Relaxed crystal structures

Th2ZrO6 (Immm), relaxed in r2SCAN:
{"group": "Immm", "cell": {"a": 3.875, "b": 5.438, "c": 11.457}, "sites": [["Th", "4i", 0, 0, 0.3366], ["Zr", "2a", 0, 0, 0], ["O", "4h", 0, 0.2687, 0.5], ["O", "8l", 0, 0.2412, 0.1578]]}

Th2ZrO6 (C2/c), relaxed in r2SCAN:
{"group": "C2/c", "cell": {"a": 12.187, "b": 5.436, "c": 7.879, "beta": 109.11}, "sites": [["Th", "8f", 0.1645, 0.0024, 0.0804], ["Zr", "4e", 0, 0.5238, 0.25], ["O", "8f", 0.0044, 0.2619, 0.9682], ["O", "8f", 0.144, 0.2719, 0.33], ["O", "8f", 0.1742, 0.2413, 0.8278]]}

Th2TiO6 (C2/c), relaxed in r2SCAN:
{"group": "C2/c", "cell": {"a": 12.568, "b": 5.255, "c": 8.303, "beta": 112.28}, "sites": [["Th", "8f", 0.166, 0.0013, 0.0693], ["Ti", "4e", 0, 0.5306, 0.25], ["O", "8f", 0.0012, 0.2468, 0.9235], ["O", "8f", 0.1277, 0.3256, 0.3378], ["O", "8f", 0.223, 0.146, 0.8448]]}

HfZr2O6 (P21/c), relaxed in HSE06:
{"group": "P2_1/c", "cell": {"a": 15.427, "b": 5.19, "c": 5.316, "beta": 99.56}, "sites": [["Zr", "4e", 0.092, 0.042, 0.2091], ["Hf", "4e", 0.4255, 0.0419, 0.208], ["Zr", "4e", 0.7579, 0.042, 0.2091], ["O", "4e", 0.0222, 0.3279, 0.3492], ["O", "4e", 0.3565, 0.3281, 0.3502], ["O", "4e", 0.6883, 0.3295, 0.3473], ["O", "4e", 0.1509, 0.7565, 0.4771], ["O", "4e", 0.4832, 0.7572, 0.4779], ["O", "4e", 0.8168, 0.7569, 0.4771]]}

Hf2ZrO6 (P21/c), relaxed in r2SCAN:
{"group": "P2_1/c", "cell": {"a": 15.382, "b": 5.197, "c": 5.305, "beta": 99.44}, "sites": [["Zr", "4e", 0.0928, 0.0417, 0.2097], ["Hf", "4e", 0.4258, 0.0421, 0.2085], ["Hf", "4e", 0.7576, 0.0419, 0.2079], ["O", "4e", 0.0239, 0.3365, 0.3415], ["O", "4e", 0.3571, 0.3329, 0.345], ["O", "4e", 0.689, 0.3327, 0.3448], ["O", "4e", 0.1511, 0.7573, 0.4792], ["O", "4e", 0.4828, 0.7577, 0.4781], ["O", "4e", 0.8147, 0.7578, 0.478]]}
